Relaxed crystal structures

CaGe3Se4 (Pm), relaxed in r2SCAN:
{"group": "Pm", "cell": {"a": 4.253, "b": 3.983, "c": 11.694, "beta": 91.4}, "sites": [["Ca", "1a", 0, 0, 0], ["Ge", "1a", 0.0262, 0, 0.5026], ["Ge", "1b", 0.48, 0.5, 0.2362], ["Ge", "1b", 0.5053, 0.5, 0.734], ["Se", "1a", 0.0831, 0, 0.2521], ["Se", "1a", 0.9101, 0, 0.7411], ["Se", "1b", 0.4239, 0.5, 0.5156], ["Se", "1b", 0.4975, 0.5, 0.0137]]}

Ca3PbSe4 (Pm-3m), relaxed in r2SCAN:
{"group": "Pm-3m", "cell": {"a": 6.01}, "sites": [["Pb", "1a", 0, 0, 0], ["Ca", "3c", 0, 0.5, 0.5], ["Se", "1b", 0.5, 0.5, 0.5], ["Se", "3d", 0.5, 0, 0]]}

BaCa3Se4 (Pm-3m), relaxed in r2SCAN:
{"group": "Pm-3m", "cell": {"a": 6.165}, "sites": [["Ba", "1a", 0, 0, 0], ["Ca", "3c", 0, 0.5, 0.5], ["Se", "1b", 0.5, 0.5, 0.5], ["Se", "3d", 0.5, 0, 0]]}

BaCa3Se4 (P-3m1), relaxed in r2SCAN:
{"group": "P-3m1", "cell": {"a": 4.239, "c": 14.859}, "sites": [["Ba", "1a", 0, 0, 0], ["Ca", "1b", 0, 0, 0.5], ["Ca", "2c", 0, 0, 0.261], ["Se", "2d", "1/3", "2/3", 0.1442], ["Se", "2d", "2/3", "1/3", 0.3805]]}

BaCa3Se4 (P63/mmc), relaxed in PBE:
{"group": "P6_3/mmc", "cell": {"a": 4.307, "c": 28.595}, "sites": [["Ba", "2c", "1/3", "2/3", 0.25], ["Ca", "2a", 0, 0, 0], ["Ca", "4f", "2/3", "1/3", 0.1183], ["Se", "4f", "1/3", "2/3", 0.0592], ["Se", "4e", 0, 0, 0.1771]]}

BaMg3Se4 (P63/mmc), relaxed in PBE:
{"group": "P6_3/mmc", "cell": {"a": 4.067, "c": 27.049}, "sites": [["Ba", "2c", "1/3", "2/3", 0.25], ["Mg", "2a", 0, 0, 0], ["Mg", "4f", "2/3", "1/3", 0.1151], ["Se", "4f", "1/3", "2/3", 0.0574], ["Se", "4e", 0, 0, 0.1701]]}

BaMg3Se4 (P-3m1), relaxed in r2SCAN:
{"group": "P-3m1", "cell": {"a": 4.035, "c": 27.064}, "sites": [["Ba", "2d", "1/3", "2/3", 0.0793], ["Mg", "2d", "2/3", "1/3", 0.2143], ["Mg", "2c", 0, 0, 0.3287], ["Mg", "2d", "1/3", "2/3", 0.4429], ["Se", "1a", 0, 0, 0], ["Se", "2c", 0, 0, 0.1594], ["Se", "2d", "1/3", "2/3", 0.2717], ["Se", "2d", "2/3", "1/3", 0.3858], ["Se", "1b", 0, 0, 0.5]]}

BaCa3Se4 (P-3m1), relaxed in PBE:
{"group": "P-3m1", "cell": {"a": 4.307, "c": 28.601}, "sites": [["Ba", "2d", "1/3", "2/3", 0.0726], ["Ca", "2d", "2/3", "1/3", 0.2042], ["Ca", "2c", 0, 0, 0.3225], ["Ca", "2d", "1/3", "2/3", 0.4408], ["Se", "1a", 0, 0, 0], ["Se", "2c", 0, 0, 0.1454], ["Se", "2d", "1/3", "2/3", 0.2633], ["Se", "2d", "2/3", "1/3", 0.3817], ["Se", "1b", 0, 0, 0.5]]}

Ba3CaSe4 (P-3m1), relaxed in PBE:
{"group": "P-3m1", "cell": {"a": 4.539, "c": 30.906}, "sites": [["Ca", "2d", "1/3", "2/3", 0.058], ["Ba", "2d", "2/3", "1/3", 0.1793], ["Ba", "2c", 0, 0, 0.3076], ["Ba", "2d", "1/3", "2/3", 0.4359], ["Se", "1a", 0, 0, 0], ["Se", "2c", 0, 0, 0.1152], ["Se", "2d", "1/3", "2/3", 0.2435], ["Se", "2d", "2/3", "1/3", 0.3717], ["Se", "1b", 0, 0, 0.5]]}

SrCa3Se4 (P3m1), relaxed in PBE:
{"group": "P3m1", "cell": {"a": 4.313, "c": 28.493}, "sites": [["Se", "1a", 0, 0, 0], ["Ca", "1c", "2/3", "1/3", 0.0551], ["Se", "1c", "2/3", "1/3", 0.1468], ["Sr", "1b", "1/3", "2/3", 0.2068], ["Se", "1a", 0, 0, 0.2752], ["Sr", "1c", "2/3", "1/3", 0.3377], ["Se", "1b", "1/3", "2/3", 0.4062], ["Ca", "1a", 0, 0, 0.4624], ["Se", "1c", "2/3", "1/3", 0.5248], ["Ca", "1b", "1/3", "2/3", 0.5812], ["Se", "1a", 0, 0, 0.6436], ["Ca", "1c", "2/3", "1/3", 0.7], ["Se", "1b", "1/3", "2/3", 0.7624], ["Ca", "1a", 0, 0, 0.8187], ["Se", "1c", "2/3", "1/3", 0.8811], ["Ca", "1b", "1/3", "2/3", 0.9375]]}

Ba3CaSe4 (P3m1), relaxed in r2SCAN:
{"group": "P3m1", "cell": {"a": 4.627, "c": 30.481}, "sites": [["Se", "1a", 0, 0, 0], ["Ca", "1c", "2/3", "1/3", 0.0466], ["Se", "1c", "2/3", "1/3", 0.133], ["Ca", "1b", "1/3", "2/3", 0.1772], ["Se", "1a", 0, 0, 0.2328], ["Ba", "1c", "2/3", "1/3", 0.2932], ["Se", "1b", "1/3", "2/3", 0.3604], ["Ba", "1a", 0, 0, 0.421], ["Se", "1c", "2/3", "1/3", 0.4882], ["Ba", "1b", "1/3", "2/3", 0.5488], ["Se", "1a", 0, 0, 0.616], ["Ba", "1c", "2/3", "1/3", 0.6766], ["Se", "1b", "1/3", "2/3", 0.7438], ["Ba", "1a", 0, 0, 0.8044], ["Se", "1c", "2/3", "1/3", 0.8716], ["Ba", "1b", "1/3", "2/3", 0.9322]]}

CaMg3Se4 (P3m1), relaxed in r2SCAN:
{"group": "P3m1", "cell": {"a": 4.22, "c": 27.731}, "sites": [["Se", "1b", "1/3", "2/3", 0], ["Ca", "1a", 0, 0, 0.0476], ["Se", "1c", "2/3", "1/3", 0.1252], ["Mg", "1b", "1/3", "2/3", 0.1618], ["Se", "1b", "1/3", "2/3", 0.2525], ["Ca", "1a", 0, 0, 0.3], ["Se", "1c", "2/3", "1/3", 0.3777], ["Mg", "1b", "1/3", "2/3", 0.4145], ["Se", "1b", "1/3", "2/3", 0.5055], ["Mg", "1c", "2/3", "1/3", 0.5379], ["Se", "1c", "2/3", "1/3", 0.6291], ["Mg", "1b", "1/3", "2/3", 0.6617], ["Se", "1b", "1/3", "2/3", 0.7529], ["Mg", "1c", "2/3", "1/3", 0.7855], ["Se", "1c", "2/3", "1/3", 0.8768], ["Mg", "1b", "1/3", "2/3", 0.9091]]}

Ba3CaSe4 (P-3m1), relaxed in r2SCAN:
{"group": "P-3m1", "cell": {"a": 4.526, "c": 30.913}, "sites": [["Ca", "2d", "1/3", "2/3", 0.058], ["Ba", "2d", "2/3", "1/3", 0.1793], ["Ba", "2c", 0, 0, 0.3076], ["Ba", "2d", "1/3", "2/3", 0.4359], ["Se", "1a", 0, 0, 0], ["Se", "2c", 0, 0, 0.1153], ["Se", "2d", "1/3", "2/3", 0.2434], ["Se", "2d", "2/3", "1/3", 0.3717], ["Se", "1b", 0, 0, 0.5]]}

BaCa3Se4 (P-6m2), relaxed in r2SCAN:
{"group": "P-6m2", "cell": {"a": 4.261, "c": 29.079}, "sites": [["Ba", "2h", "1/3", "2/3", 0.0727], ["Ca", "2h", "1/3", "2/3", 0.2061], ["Ca", "2g", 0, 0, 0.3226], ["Ca", "2i", "2/3", "1/3", 0.439], ["Se", "1a", 0, 0, 0], ["Se", "2g", 0, 0, 0.1464], ["Se", "2i", "2/3", "1/3", 0.2643], ["Se", "2h", "1/3", "2/3", 0.3809], ["Se", "1b", 0, 0, 0.5]]}
